Relaxed surfaces of Cu3TaTe4 (P-43m)

Miller indices refer to the conventional cell with roughly a = 6.0 Å. A slab's termination, or an adsorbate's site, needn't be the most stable one. Unless it was free, the lattice is the bulk crystal's, which may come from another functional.

A (110) slab (6 Cu, 2 Ta and 8 Te atoms), relaxed in RPBE:
16
Lattice="6.1304 0 0 0 8.6697 0 0 0 23.6003" pbc="T T F"
Te 1.509 0.092 7.45
Cu 2.973 6.754 7.784
Te 4.609 2.118 9.642
Te 4.655 6.407 9.638
Cu 0.017 8.628 9.643
Ta 3.073 8.652 9.663
Cu 3.089 2.102 11.812
Te 1.529 4.267 11.754
Cu 3.089 6.436 11.788
Te 1.529 8.602 11.846
Ta 3.073 4.317 13.937
Te 4.655 2.072 13.963
Cu 0.017 4.293 13.957
Te 4.609 6.453 13.958
Cu 2.973 2.419 15.817
Te 1.509 4.427 16.15

A (110) slab with CO added as an adsorbate (1 C, 6 Cu, 1 O, 2 Ta and 8 Te atoms), relaxed in RPBE with the first 10 atoms held:
18
Lattice="6.1304 0 0 0 8.6697 0 0 0 23.6003" pbc="T T F"
Te 1.509 0.092 6.2
Cu 2.973 6.754 6.534
Te 4.609 2.118 8.392
Te 4.655 6.407 8.388
Cu 0.017 8.628 8.393
Ta 3.073 8.652 8.413
Te 1.529 4.267 10.504
Cu 3.089 6.436 10.538
Cu 3.089 2.102 10.562
Te 1.529 8.602 10.596
Te 4.622 2.095 12.735
Cu 0.011 4.31 12.69
Ta 3.07 4.306 12.693
Te 4.594 6.455 12.72
Cu 2.957 2.27 14.694
Te 1.532 4.382 14.876
C 2.891 0.938 15.96
O 2.845 0.112 16.757
